Relaxed point defects in Ag2CdSiSe2S2 (C2)

Each is one defect in a periodic cell, named by the atoms that it adds and removes. Nearby atoms may have rearranged, and its site needn't be the most stable one. Unless it was free, the lattice is the bulk crystal's, which may come from another functional.

Na in place of one Cd atom (Ag32Cd15NaS32Se32Si16, charge -1), relaxed in r2SCAN:
128
Lattice="4.8849 11.3502 -10.2661 -4.8849 11.3502 10.2661 15.5036 0 -5.0439" pbc="T T T"
S 17.494 12.562 -12.116
Ag 15.349 11.319 -11.695
Se 13.384 12.998 -11.053
Cd 17.835 8.565 -10.244
Cd 11.393 11.419 -10.237
Se 9.388 12.965 -9.413
Se 15.903 10.163 -9.341
Se 15.976 15.797 -9.332
Ag 7.379 11.269 -8.771
Ag 13.918 8.464 -8.668
Ag 13.941 14.17 -8.679
S 11.851 9.809 -8.253
S 11.834 15.465 -8.276
S 5.332 12.565 -8.221
Si 10.191 8.602 -7.651
Si 3.698 11.397 -7.65
Si 10.156 14.271 -7.69
Si 16.718 11.444 -7.621
S 8.498 9.768 -7.078
S 8.479 15.452 -7.091
S 15.094 6.96 -7.046
S 15.038 12.625 -7.022
S 15.053 18.277 -7.027
Ag 6.372 8.485 -6.564
Ag 6.35 14.165 -6.59
Ag 12.938 16.963 -6.56
Ag 13.017 5.627 -6.495
Ag 12.933 11.313 -6.52
Se 10.925 12.977 -5.955
Se 4.398 15.854 -5.97
Se 10.995 7.31 -5.937
Se 4.37 10.074 -5.907
Se 10.956 18.649 -5.942
Cd 2.459 14.234 -5.159
Cd 9.034 5.719 -5.078
Cd 8.953 11.385 -5.104
Cd 8.969 17.062 -5.122
Se 7.033 7.288 -4.265
Se 6.986 12.98 -4.265
Se 6.989 18.632 -4.252
Se 13.533 10.134 -4.201
Se 13.521 15.799 -4.228
Se 13.534 21.454 -4.17
Se 13.44 4.524 -4.143
Ag 4.998 5.673 -3.628
Ag 11.516 8.451 -3.568
Ag 4.985 11.325 -3.625
Ag 11.517 14.127 -3.6
Ag 4.999 16.932 -3.6
Ag 11.509 19.828 -3.588
Ag 11.554 2.77 -3.496
S 2.924 7.034 -3.249
S 2.892 12.635 -3.158
S 9.453 4.111 -3.096
S 9.435 9.796 -3.115
S 9.429 15.455 -3.133
S 2.932 18.277 -3.134
S 9.423 21.135 -3.135
Si 1.307 5.803 -2.58
Si 1.238 17.106 -2.568
Si 7.757 2.943 -2.53
Si 14.211 5.801 -2.477
Si 7.76 8.603 -2.533
Si 7.762 14.259 -2.529
Si 14.276 17.106 -2.496
Si 7.757 19.941 -2.533
S 6.054 4.096 -1.964
S 6.076 9.78 -1.948
S 12.614 12.62 -1.905
S 6.084 15.432 -1.915
S 12.568 18.255 -1.93
S 6.079 21.116 -1.928
S 12.583 7.015 -1.812
Ag 3.921 2.775 -1.498
Ag 10.494 5.655 -1.37
Ag 3.968 8.454 -1.443
Ag 10.508 11.305 -1.379
Ag 3.962 14.125 -1.413
Ag 10.469 16.94 -1.377
Ag 3.978 19.81 -1.413
Se 2.084 4.566 -0.888
Se 1.984 21.47 -0.877
Se 8.488 7.306 -0.79
Se 1.986 10.153 -0.846
Se 8.536 12.993 -0.784
Se 1.996 15.822 -0.824
Se 8.521 18.662 -0.79
Na 0.013 2.883 -0.017
Cd 6.486 5.723 0
Cd 0.009 8.553 -0.014
Cd 6.568 11.384 0.028
Cd 0.011 14.24 -0.014
Cd 0.008 19.909 -0.015
Cd 13.062 14.234 0.078
Cd 6.556 17.058 0.054
Se 4.521 7.292 0.886
Se 11.142 10.05 0.864
Se 4.592 12.959 0.901
Se 11.117 15.826 0.936
Se 4.562 18.625 0.895
Ag 2.47 5.635 1.509
Ag 2.551 11.321 1.512
Ag 2.548 16.972 1.549
Ag 9.108 8.483 1.56
Ag 9.13 14.15 1.599
S 0.413 6.979 1.995
S 7.008 9.785 2.019
S 0.472 12.646 1.969
S 7.034 15.466 2.039
S 0.452 18.294 1.968
Si 5.323 8.6 2.589
Si -1.201 11.448 2.559
Si 11.816 11.393 2.593
Si 5.361 14.269 2.626
S 3.649 9.787 3.19
S 10.168 12.535 3.175
S 3.673 15.447 3.212
Ag 1.552 8.467 3.687
Ag 1.542 14.174 3.69
Ag 8.101 11.264 3.765
Se -0.39 10.194 4.301
Se -0.462 15.824 4.288
Se 6.123 12.982 4.364
Cd -2.319 8.57 5.159
Cd 4.12 11.416 5.154
Se 2.13 12.976 6.008
Ag 0.126 11.337 6.708
S -1.996 12.587 7.065

Bi in place of one Se atom (Ag12BiCd6S12Se11Si6, charge -1), loosely relaxed in r2SCAN:
48
Lattice="4.0881 -8.5126 5.1777 4.0881 8.5126 5.1777 -4.8849 0 10.2661" pbc="T T T"
S 0.38 1.167 1.752
Ag 1.83 2.368 3.372
Ag 1.456 -2.951 3.618
Se -0.408 -1.147 4.272
Cd 3.967 -5.537 5.137
Cd 3.903 5.738 5.169
Se 2.02 -3.958 5.982
Se 2.025 1.704 6.047
Ag 0.031 -0.015 6.637
S 4.481 -1.405 6.979
S 4.544 4.082 7.071
S -2.067 1.269 7.16
Si 2.805 -8.407 7.73
Si 2.875 -2.655 7.718
Si 2.887 2.937 7.775
S 1.135 -1.508 8.309
S 1.266 4.104 8.521
Ag -0.952 2.868 8.765
Ag -0.933 -2.861 8.916
Ag 5.656 -0.335 8.915
Se 3.738 1.594 9.43
Bi 4.13 -4.131 9.478
Se -3.001 -1.255 9.475
Cd 1.721 0.059 10.253
Cd 1.874 -5.482 10.374
Cd 1.757 5.806 10.407
Se -0.237 1.669 11.097
Se -0.321 -4.064 11.193
Se 6.005 -1.308 11.33
Ag -2.228 0.022 11.721
Ag 4.295 2.682 11.783
Ag 3.963 -3.125 12.023
S 2.036 -1.518 12.313
S 2.238 4.112 12.305
Si 0.534 2.959 12.842
Si 0.37 -8.43 12.931
Si 0.362 -2.701 12.89
S -1.183 4.072 13.426
S -1.338 -1.546 13.468
S 5.267 1.284 13.597
Ag 3.252 -0.152 14.036
Se 1.128 -4.005 14.628
Se 1.24 1.622 14.558
Cd -0.87 0.219 15.332
Se 3.748 -1.271 16.393
Ag 1.791 2.743 16.912
Ag 1.648 -2.867 17.031
S 2.742 1.223 18.676

Bi in place of one Se atom (Ag12BiCd6S12Se11Si6, charge +1), loosely relaxed in r2SCAN:
48
Lattice="4.0881 -8.5126 5.1777 4.0881 8.5126 5.1777 -4.8849 0 10.2661" pbc="T T T"
S 0.326 1.487 1.998
Ag 1.565 -2.928 3.614
Ag 1.812 2.471 3.655
Se -0.395 -1.18 4.252
Cd 4.068 5.744 5.169
Se 2.049 -4.046 5.965
Se 2.072 1.569 6.087
Ag 0.008 -0.133 6.653
S 4.534 -1.524 7.019
S 4.554 4.097 7.088
S -2.026 1.241 7.152
Si 2.875 -2.729 7.659
Si 2.893 2.95 7.739
Si 2.816 -8.358 7.797
S 1.16 -1.607 8.305
S 1.201 4.068 8.43
Ag 5.571 -0.183 8.832
Ag -0.964 2.753 8.844
Ag -0.996 -2.866 8.869
Se 3.682 1.642 9.439
Se -2.928 -1.167 9.518
Bi 3.955 -4.098 9.752
Cd 1.628 0.133 10.134
Cd 1.653 -5.626 10.376
Cd 1.719 5.779 10.359
Se -0.412 -4.103 11.142
Se 6.203 -1.163 11.223
Se -0.322 1.615 11.155
Ag -2.483 0.154 11.835
Ag 4.258 2.685 11.828
S 2.069 -1.608 12.072
Ag 4.246 -2.656 12.255
S 2.191 4.099 12.268
Si 0.374 -2.757 12.798
Si 0.507 2.933 12.84
Si 0.39 -8.437 12.915
S -1.27 -1.52 13.373
S -1.195 4.082 13.467
S 5.179 1.216 13.609
Ag 3.132 -0.285 13.905
Se 1.269 1.582 14.536
Se 1.197 -3.971 14.557
Cd -0.843 -5.51 15.281
Cd -0.774 0.101 15.344
Se 3.755 -1.253 16.362
Ag 1.725 2.674 16.912
Ag 1.731 -2.907 17.001
S 2.77 1.22 18.673

Bi in place of one Se atom (Ag12BiCd6S12Se11Si6, charge +3), loosely relaxed in r2SCAN:
48
Lattice="4.0881 -8.5126 5.1777 4.0881 8.5126 5.1777 -4.8849 0 10.2661" pbc="T T T"
S 0.564 1.581 1.985
Ag 1.554 -2.641 3.45
Ag 1.887 2.566 3.772
Se -0.362 -1.002 4.317
Cd 4.001 5.783 5.292
Se 2.035 -3.882 5.781
Se 2.217 1.557 6.086
Ag -0.017 0.191 6.681
S 4.675 4.109 7.115
S 4.516 -1.746 7.247
S -2.169 1.304 7.155
Si 2.653 -2.748 7.657
Si 3.029 -8.161 7.813
Si 3.014 2.932 7.753
Si -3.676 0.054 7.919
S 1.069 -1.45 8.237
S 1.527 -6.626 8.401
S 1.315 4.058 8.406
Ag -1.001 -2.784 8.809
Ag 5.608 -0.151 8.785
Ag -0.767 2.655 8.753
Se 3.736 1.601 9.455
Se -2.931 -1.218 9.625
Bi 2.811 -4.607 9.814
Cd 1.638 0.18 10.154
Cd 1.807 5.8 10.286
Se 0.176 -4.144 10.794
Se -0.306 1.661 11.174
Se 6.216 -0.914 11.31
Ag 4.252 2.906 11.641
Ag -2.338 0.089 11.874
S 2.271 -1.661 11.964
Ag 4.485 -2.612 12.304
S 2.16 4.169 12.271
Si 0.62 -2.826 12.719
Si 0.468 3.027 12.83
S -1.049 -1.63 13.276
S -1.202 4.211 13.474
Ag 2.776 -0.505 14.072
Se 1.34 -4.083 14.463
Se 1.212 1.594 14.554
Cd -0.793 -5.402 15.365
Cd -0.765 -0.155 15.472
Cd 4.129 1.537 15.655
Se 3.798 -1.235 16.408
Ag 1.728 -2.979 16.835
Ag 1.737 2.542 16.917
S 2.787 1.264 18.758

Bi in place of one Se atom (Ag12BiCd6S12Se11Si6, charge +2, atomic moments summing to 0.7 μB), loosely relaxed in r2SCAN:
48
Lattice="4.0881 -8.5126 5.1777 4.0881 8.5126 5.1777 -4.8849 0 10.2661" pbc="T T T"
S 0.665 1.386 1.908
Ag 1.516 -2.659 3.48
Ag 1.599 2.83 3.722
Se -0.382 -1.022 4.346
Cd 4.139 -0.026 5.244
Cd 3.981 5.729 5.267
Se 2.099 -3.927 5.769
Se 2.202 1.646 6.016
Ag 0.09 0.184 6.696
S 4.646 4.113 7.138
S 4.562 -1.669 7.203
S -2.114 1.26 7.194
Si 2.767 -2.779 7.627
Si 2.986 2.931 7.746
Si 3.061 -8.217 7.791
Si -3.684 0.032 7.886
S 1.139 -1.513 8.23
S 1.647 -6.614 8.361
S 1.295 4.07 8.404
Ag -0.924 -2.849 8.732
Ag -0.799 2.698 8.782
Ag 5.608 -0.21 8.897
Se 3.71 1.586 9.443
Se -2.945 -1.326 9.523
Bi 3.123 -4.622 9.668
Cd 1.632 0.125 10.161
Cd 1.783 5.791 10.292
Cd 0.238 -6.779 10.501
Se -0.23 -4.059 11.001
Se -0.318 1.621 11.165
Se 6.188 -1.024 11.361
Ag 4.277 2.903 11.631
Ag -2.256 -0.135 11.767
S 2.159 -1.635 12.065
S 2.143 4.123 12.237
Ag 4.314 -2.701 12.27
Si 0.49 -2.825 12.792
Si 0.444 2.991 12.826
S -1.101 -1.571 13.447
S -1.229 4.192 13.434
Ag 2.735 -0.324 14.084
Se 1.291 -4.093 14.503
Se 1.188 1.696 14.619
Cd -0.775 -5.528 15.38
Se 3.813 -1.182 16.331
Ag 1.767 -2.931 16.818
Ag 1.918 2.802 16.949
S 2.771 1.207 18.727

Bi in place of one Se atom (Ag32BiCd16S32Se31Si16, atomic moments summing to 0.7 μB), relaxed in r2SCAN:
128
Lattice="4.8849 11.3502 -10.2661 -4.8849 11.3502 10.2661 15.5036 0 -5.0439" pbc="T T T"
Si 19.14 11.436 -12.744
S 17.464 12.592 -12.136
Ag 15.387 11.261 -11.63
Se 13.42 12.971 -11.081
Cd 11.43 11.41 -10.261
Se 9.463 12.983 -9.401
Se 15.974 10.105 -9.318
Se 15.923 15.779 -9.319
Ag 13.942 8.462 -8.728
Ag 7.413 11.39 -8.721
Ag 13.969 14.053 -8.703
S 11.868 9.795 -8.279
S 5.281 12.667 -8.336
S 11.926 15.461 -8.255
Si 10.19 8.613 -7.687
Si 10.244 14.285 -7.677
Si 16.712 17.099 -7.632
S 15.051 6.94 -7.06
S 8.514 9.796 -7.089
S 8.543 15.441 -7.099
S 15.054 12.589 -6.992
S 15.066 18.306 -7.009
Ag 6.433 8.467 -6.572
Ag 12.919 11.305 -6.565
Ag 6.69 13.773 -6.643
Ag 12.935 5.653 -6.549
Ag 12.95 17.003 -6.531
Se 10.95 7.321 -5.955
Se 4.456 10.156 -5.983
Se 10.971 12.996 -5.926
Se 10.951 18.643 -5.921
Bi 4.804 15.77 -5.767
Cd 2.47 8.575 -5.156
Cd 15.491 2.961 -5.106
Cd 8.991 5.727 -5.092
Cd 15.464 8.625 -5.132
Cd 9.018 11.373 -5.099
Cd 2.521 14.28 -5.116
Cd 8.959 17.06 -5.119
Se 13.508 4.493 -4.24
Se 7.009 7.299 -4.249
Se 13.499 10.165 -4.217
Se 7.018 12.888 -4.175
Se 13.552 15.814 -4.216
Se 7.009 18.664 -4.249
Se 13.536 21.474 -4.219
Ag 5.014 5.622 -3.608
Ag 11.506 8.468 -3.607
Ag 4.938 11.26 -3.584
Ag 11.553 14.145 -3.57
Ag 11.531 19.814 -3.584
Ag 11.566 2.816 -3.532
S 2.924 6.96 -3.177
S 2.882 12.603 -3.15
Ag 5.054 17.173 -3.233
S 2.869 18.302 -3.239
S 9.448 4.119 -3.12
S 9.443 9.795 -3.102
S 9.443 15.463 -3.131
S 9.449 21.148 -3.125
Si 1.243 5.775 -2.587
Si 7.775 2.928 -2.537
Si 7.768 8.6 -2.52
Si 1.232 11.415 -2.55
Si 7.797 14.259 -2.505
Si 7.778 19.968 -2.524
S 6.096 4.102 -1.932
S 12.595 6.971 -1.936
S 6.08 9.757 -1.914
S 12.622 12.619 -1.883
S 12.62 18.294 -1.899
S 6.076 21.115 -1.933
S 6.095 15.379 -1.844
Ag 3.965 2.816 -1.452
Ag 3.946 19.775 -1.489
Ag 10.56 5.585 -1.379
Ag 3.962 8.438 -1.411
Ag 10.54 11.274 -1.368
Ag 3.951 14.071 -1.42
Ag 10.525 16.96 -1.389
Se 2.019 15.833 -0.857
Se 2.01 4.509 -0.831
Se 8.556 7.295 -0.809
Se 2 10.137 -0.818
Se 8.559 12.962 -0.777
Se 8.534 18.644 -0.812
Se 2.029 21.508 -0.815
Cd 6.584 5.721 0.035
Cd 13.07 8.607 -0.006
Cd 6.56 11.391 0.035
Cd 0.039 14.251 -0.021
Cd 0.043 19.926 0.002
Cd 6.555 17.083 0.07
Se 4.589 7.274 0.89
Se 4.57 12.939 0.908
Se 11.102 15.787 0.929
Se 4.543 18.642 0.863
Se 11.093 10.111 0.958
Ag 2.561 11.287 1.543
Ag 2.552 16.958 1.525
Ag 2.531 5.7 1.565
Ag 9.068 8.429 1.558
Ag 9.097 14.117 1.586
S 0.441 7.044 1.857
S 7.003 9.784 2.024
S 0.481 12.635 1.958
S 7.011 15.448 2.021
S 0.483 18.305 1.974
Si -1.19 5.807 2.532
Si -1.2 11.453 2.543
Si 5.329 8.594 2.61
Si 5.333 14.267 2.615
Si -1.198 17.119 2.559
S 3.642 9.755 3.213
S 3.654 15.451 3.201
S 10.182 12.595 3.262
Ag 1.534 8.394 3.656
Ag 8.04 11.315 3.743
Ag 1.549 14.14 3.689
Se -0.416 10.152 4.263
Se -0.428 15.825 4.291
Se 6.082 12.993 4.365
Cd -2.407 14.239 5.121
Cd 4.104 11.403 5.157
Se 2.122 12.968 6.01
Ag 0.128 11.276 6.636
S -1.954 12.619 7.101
Si -3.63 11.439 7.703

As in place of one Se atom (Ag12AsCd6S12Se11Si6, charge +1), loosely relaxed in r2SCAN:
48
Lattice="4.0881 -8.5126 5.1777 4.0881 8.5126 5.1777 -4.8849 0 10.2661" pbc="T T T"
Ag 1.427 -2.667 3.401
Se -0.496 -1.037 4.238
Ag 1.907 3.33 4.302
Cd 3.929 -5.506 5.04
Cd 4.1 0.051 5.215
Cd 4.067 5.81 5.321
Se 1.882 -3.96 5.707
Se 2.082 1.517 6.138
Ag 0.089 -0.259 6.738
S 4.514 -1.745 7.062
S -1.981 1.191 7.073
S 4.575 4.048 7.109
S 4.079 -6.546 7.521
Si 2.803 -2.95 7.525
Si 2.908 2.898 7.776
Si 2.614 -8.184 7.858
S 1.26 -1.737 8.394
S 1.256 4.09 8.423
Ag -0.907 2.809 8.609
Ag 5.544 -0.149 8.651
Ag -0.977 -2.8 8.925
As 3.563 -4.74 8.983
Se -2.954 -1.143 9.534
Se 3.708 1.583 9.462
Cd 1.488 -5.689 10.331
Cd 1.681 0.065 10.26
Cd 1.734 5.768 10.392
Se -0.192 1.832 11.058
Se -0.438 -4.115 11.18
Se 6.24 -0.957 11.18
Ag -1.624 -0.196 11.499
Ag 4.255 2.728 11.779
S 2.116 -1.758 12.082
Ag 4.461 -2.559 12.26
S 2.251 4.146 12.346
Si 0.415 -8.42 12.913
Si 0.421 -2.83 12.853
Si 0.565 2.969 12.906
S -1.198 -1.572 13.475
S -1.036 4.258 13.48
S 4.87 1.179 13.622
Ag 2.985 -0.49 14.017
Se 1.19 -4.126 14.566
Se 1.224 1.531 14.559
Se 3.753 -1.288 16.422
Ag 1.746 -3.027 16.905
Ag 1.73 2.598 16.911
S 2.791 1.21 18.7

As in place of one Se atom (Ag32AsCd16S32Se31Si16, charge -1), relaxed in r2SCAN:
128
Lattice="4.8849 11.3502 -10.2661 -4.8849 11.3502 10.2661 15.5036 0 -5.0439" pbc="T T T"
Si 19.156 11.421 -12.781
S 17.501 12.591 -12.155
Ag 15.412 11.272 -11.671
Se 13.422 12.975 -11.082
Cd 11.428 11.421 -10.239
Se 9.445 12.972 -9.396
Se 15.961 10.13 -9.333
Se 15.972 15.804 -9.331
Ag 7.472 11.256 -8.77
Ag 13.969 8.45 -8.718
Ag 14.004 14.107 -8.727
S 5.349 12.543 -8.379
S 11.878 9.786 -8.273
S 11.914 15.45 -8.282
Si 10.202 8.609 -7.663
Si 10.229 14.283 -7.679
Si 16.708 17.127 -7.623
S 8.526 9.779 -7.05
S 8.547 15.432 -7.076
S 15.054 6.942 -7.036
S 15.055 12.608 -7.014
S 15.022 18.295 -7.014
Ag 6.344 14.208 -6.738
Ag 12.948 5.614 -6.551
Ag 6.409 8.458 -6.59
Ag 12.96 11.279 -6.561
Ag 12.929 16.954 -6.534
Se 4.432 10.142 -5.989
Se 10.988 12.977 -5.953
As 4.567 15.823 -5.969
Se 10.972 7.309 -5.943
Se 10.937 18.637 -5.949
Cd 2.591 14.373 -5.21
Cd 8.99 5.734 -5.091
Cd 2.451 8.577 -5.139
Cd 15.502 8.595 -5.071
Cd 8.977 11.447 -5.093
Cd 8.924 17.08 -5.107
Cd 15.507 19.924 -5.068
Cd 15.474 2.912 -5.032
Se 6.995 7.298 -4.261
Se 6.992 13.029 -4.308
Se 13.512 4.5 -4.225
Se 13.509 10.155 -4.214
Se 13.517 15.803 -4.202
Se 6.954 18.633 -4.207
Se 13.496 21.447 -4.229
Ag 4.904 16.883 -3.71
Ag 11.574 2.785 -3.566
Ag 5.003 5.61 -3.628
Ag 11.516 8.461 -3.586
Ag 5.008 11.36 -3.647
Ag 11.507 14.117 -3.59
Ag 11.508 19.759 -3.587
S 2.913 6.943 -3.174
S 2.885 12.648 -3.215
S 9.451 4.107 -3.126
S 9.429 9.799 -3.14
S 9.43 15.462 -3.136
S 2.88 18.323 -3.135
S 9.446 21.145 -3.132
Si 1.229 5.767 -2.58
Si 1.245 11.459 -2.586
Si 7.767 2.933 -2.534
Si 7.751 8.62 -2.54
Si 14.285 11.447 -2.487
Si 7.742 14.288 -2.544
Si 7.764 19.97 -2.537
S 6.059 9.789 -1.962
S 6.082 4.101 -1.932
S 12.598 6.959 -1.914
S 12.602 12.623 -1.891
S 6.074 15.471 -1.935
S 12.606 18.279 -1.878
S 6.082 21.146 -1.933
Ag 3.965 2.784 -1.452
Ag 3.968 14.128 -1.493
Ag 10.53 5.611 -1.393
Ag 3.974 8.435 -1.428
Ag 10.499 11.287 -1.405
Ag 10.489 16.96 -1.412
Ag 3.986 19.809 -1.436
Se 1.98 4.461 -0.855
Se 1.999 10.151 -0.86
Se 1.985 15.817 -0.855
Se 1.994 21.493 -0.867
Se 8.524 7.313 -0.821
Se 8.513 12.977 -0.822
Se 8.529 18.668 -0.807
Cd 6.542 5.742 0.035
Cd 6.515 11.413 0.018
Cd 0.008 14.251 -0.013
Cd 6.542 17.09 0.021
Cd 13.063 8.534 0.065
Cd 13.064 14.246 0.075
Se 4.529 7.267 0.89
Se 11.089 10.132 0.916
Se 4.535 12.991 0.864
Se 11.078 15.808 0.917
Se 4.55 18.644 0.886
Ag 2.486 5.581 1.541
Ag 9.086 8.456 1.539
Ag 2.556 11.289 1.5
Ag 9.081 14.115 1.533
Ag 2.552 16.947 1.492
S 0.448 6.991 1.918
S 6.981 9.784 1.992
S 0.462 12.627 1.959
S 6.993 15.461 1.993
S 0.465 18.293 1.954
Si -1.184 5.749 2.617
Si 5.304 8.6 2.593
Si 11.841 11.448 2.636
Si 5.313 14.285 2.594
Si -1.214 17.118 2.556
S 3.619 9.768 3.196
S 10.162 12.62 3.236
S 3.634 15.458 3.201
Ag 1.527 8.387 3.705
Ag 8.054 11.29 3.719
Ag 1.528 14.125 3.683
Se -0.455 10.135 4.272
Se 6.077 12.991 4.326
Se -0.45 15.817 4.283
Cd 4.092 11.409 5.155
Se 2.105 12.973 6.013
Ag 0.103 11.277 6.619
S -1.977 12.627 7.088

As in place of one Se atom (Ag32AsCd16S32Se31Si16, atomic moments summing to 0.6 μB), relaxed in r2SCAN:
128
Lattice="4.8849 11.3502 -10.2661 -4.8849 11.3502 10.2661 15.5036 0 -5.0439" pbc="T T T"
Si 19.161 11.467 -12.735
S 17.47 12.605 -12.134
Ag 15.379 11.261 -11.663
Se 13.4 12.966 -11.079
Cd 11.402 11.404 -10.246
Se 9.422 12.965 -9.383
Se 15.952 10.116 -9.33
Se 15.92 15.799 -9.331
Ag 7.385 11.321 -8.752
Ag 13.952 8.439 -8.699
Ag 13.95 14.078 -8.705
S 11.867 9.78 -8.275
S 5.34 12.685 -8.263
S 11.886 15.459 -8.264
Si 10.185 8.604 -7.681
Si 10.209 14.278 -7.673
Si 16.712 17.105 -7.636
S 8.509 9.785 -7.084
S 8.528 15.441 -7.065
S 15.042 6.927 -7.02
S 15.045 12.598 -7.006
S 15.062 18.312 -7.017
Ag 6.408 8.462 -6.582
Ag 12.945 11.271 -6.554
Ag 12.939 5.604 -6.516
Ag 6.353 14.204 -6.526
Ag 12.95 16.976 -6.547
Se 10.951 7.303 -5.953
Se 4.435 10.161 -5.976
Se 10.972 12.981 -5.943
As 4.472 15.809 -5.92
Se 10.971 18.664 -5.932
Cd 2.482 14.322 -5.156
Cd 15.512 2.922 -5.065
Cd 8.969 5.73 -5.097
Cd 2.449 8.576 -5.141
Cd 15.503 8.591 -5.073
Cd 8.995 11.4 -5.111
Cd 8.986 17.074 -5.106
Se 6.983 7.3 -4.257
Se 7.002 18.638 -4.262
Se 13.528 4.465 -4.198
Se 13.508 10.144 -4.21
Se 7.011 12.957 -4.245
Se 13.522 15.814 -4.213
Se 13.546 21.508 -4.209
Ag 4.992 16.95 -3.661
Ag 11.546 2.778 -3.571
Ag 4.987 5.613 -3.62
Ag 11.512 8.451 -3.601
Ag 4.97 11.315 -3.603
Ag 11.528 14.12 -3.586
Ag 11.545 19.821 -3.582
S 2.903 6.95 -3.17
S 2.878 12.632 -3.192
S 2.907 18.264 -3.239
S 9.439 4.106 -3.13
S 9.431 9.791 -3.125
S 9.442 15.459 -3.125
S 9.431 21.126 -3.139
Si 1.227 5.768 -2.573
Si 1.227 11.441 -2.578
Si 7.757 2.929 -2.534
Si 7.749 8.61 -2.535
Si 14.287 11.45 -2.493
Si 7.766 14.276 -2.529
Si 7.752 19.952 -2.533
S 6.07 4.096 -1.937
S 12.59 6.953 -1.906
S 6.06 9.775 -1.94
S 12.603 12.616 -1.888
S 6.074 15.44 -1.938
S 12.605 18.293 -1.889
S 6.057 21.107 -1.938
Ag 3.963 14.103 -1.466
Ag 3.935 19.774 -1.503
Ag 3.961 2.778 -1.441
Ag 10.51 5.612 -1.4
Ag 3.968 8.429 -1.42
Ag 10.498 11.293 -1.4
Ag 10.503 16.962 -1.392
Se 1.995 15.821 -0.864
Se 1.999 4.484 -0.837
Se 8.518 7.302 -0.816
Se 2 10.146 -0.849
Se 8.524 12.982 -0.794
Se 8.517 18.647 -0.81
Se 2.007 21.497 -0.843
Cd 6.532 5.728 0.03
Cd 13.05 8.596 0.034
Cd 6.521 11.413 0.018
Cd 0.01 14.251 -0.016
Cd 6.533 17.077 0.033
Cd 0.02 19.922 0.006
Se 4.538 7.273 0.901
Se 11.073 10.134 0.938
Se 4.541 12.978 0.879
Se 11.079 15.802 0.932
Se 4.54 18.649 0.855
Ag 9.064 8.439 1.543
Ag 2.55 11.288 1.515
Ag 2.554 16.958 1.497
Ag 2.51 5.615 1.558
Ag 9.082 14.122 1.572
S 0.444 6.974 1.931
S 6.988 9.79 1.996
S 0.462 12.628 1.956
S 6.993 15.462 2.007
S 0.47 18.294 1.967
Si -1.21 5.769 2.59
Si 5.315 8.605 2.603
Si 5.311 14.284 2.603
Si -1.217 17.121 2.557
S 3.632 9.773 3.203
S 3.627 15.453 3.196
S 10.168 12.612 3.265
Ag 1.526 8.435 3.663
Ag 8.042 11.293 3.72
Ag 1.523 14.125 3.685
Se -0.443 10.149 4.274
Se 6.076 12.989 4.334
Se -0.454 15.819 4.284
Cd -2.436 14.244 5.121
Cd 4.085 11.411 5.163
Se 2.096 12.969 6.012
Ag 0.102 11.273 6.638
S -1.977 12.623 7.095
Si -3.654 11.447 7.696

Hg in place of one Si atom (Ag12Cd6HgS12Se12Si5, charge -2), loosely relaxed in r2SCAN:
48
Lattice="4.0881 -8.5126 5.1777 4.0881 8.5126 5.1777 -4.8849 0 10.2661" pbc="T T T"
S 0.873 1.413 1.881
Ag 1.569 -3.041 3.707
Ag 1.584 2.806 3.756
Se -0.275 -1.385 4.531
Cd 4.005 5.785 5.108
Cd 3.916 0.101 5.161
Se 2.162 -4.137 6.041
Se 1.993 1.658 6.098
Ag 0.061 -0.142 6.755
S 4.485 -1.583 7.058
S -2.004 1.308 7.079
S 4.535 4.131 7.07
Hg 2.875 -8.349 7.739
Si 2.865 -2.793 7.744
Si 2.869 2.988 7.743
S 1.241 -1.586 8.431
S 1.203 4.13 8.417
Ag 5.663 -0.14 8.735
Ag -0.884 -2.886 8.817
Ag -0.899 2.754 8.791
Se -2.899 -1.224 9.382
Se 3.745 1.666 9.394
Se 3.569 -4.129 9.452
Cd 1.478 -5.613 10.246
Cd 1.823 0.1 10.32
Cd 1.738 5.792 10.37
Se 6.024 -1.389 10.953
Se -0.207 1.625 11.11
Se -0.402 -3.995 11.192
Ag -2.15 -0.136 11.669
Ag 4.138 2.804 11.745
Ag 4.17 -3.034 11.785
S 2.123 -1.573 12.264
S 2.086 4.132 12.325
Si 0.426 -8.388 12.878
Si 0.428 -2.702 12.877
Si 0.425 2.94 12.875
S -1.241 4.126 13.425
S -1.27 -1.578 13.49
S 4.873 1.405 13.604
Ag 3.007 -0.137 14.09
Se 1.258 -3.989 14.565
Se 1.062 1.628 14.641
Cd -0.627 -5.611 15.504
Se 3.753 -1.228 16.376
Ag 1.727 -2.878 16.943
Ag 1.748 2.749 16.966
S 2.853 1.305 18.677

Hg in place of one Si atom (Ag12Cd6HgS12Se12Si5, atomic moments summing to 1.5 μB), loosely relaxed in r2SCAN:
48
Lattice="4.0881 -8.5126 5.1777 4.0881 8.5126 5.1777 -4.8849 0 10.2661" pbc="T T T"
S 0.811 1.404 1.916
Ag 1.585 -3.007 3.741
Ag 1.543 2.796 3.766
Se -0.268 -1.399 4.594
Cd 3.956 0.082 5.169
Se 2.162 -4.147 6.038
Se 2.03 1.67 6.092
Ag 0.07 -0.062 6.792
S 4.506 -1.604 7.078
S -2.001 1.304 7.085
S 4.54 4.179 7.105
Si 2.866 -2.78 7.742
Si 2.871 3.011 7.746
S 1.223 -1.607 8.41
S 1.206 4.189 8.386
Ag 5.649 -0.041 8.689
Ag -0.844 2.782 8.736
Ag -0.915 -2.876 8.841
Se 3.567 -4.147 9.447
Se -2.898 -1.202 9.423
Se 3.702 1.679 9.412
Cd 1.461 -5.634 10.269
Cd 1.778 0.078 10.317
Cd 1.713 5.763 10.418
Se 6.01 -1.412 10.869
Se -0.229 1.631 11.091
Se -0.414 -4.027 11.192
Ag 4.156 -3.013 11.745
Ag -2.167 -0.069 11.733
Ag 4.183 2.81 11.741
S 2.121 -1.591 12.266
S 2.103 4.104 12.344
Si 0.427 -8.403 12.882
Si 0.429 -2.74 12.876
Hg 6.956 0.008 12.902
Si 0.424 2.918 12.875
S -1.262 4.094 13.408
S -1.264 -1.59 13.485
S 4.932 1.395 13.569
Ag 3.019 -0.072 14.023
Se 1.27 -4.017 14.568
Se 1.081 1.631 14.657
Cd -0.853 5.745 15.335
Cd -0.61 -5.62 15.487
Se 3.754 -1.199 16.34
Ag 1.764 -2.865 16.921
Ag 1.7 2.76 17.017
S 2.856 1.3 18.685
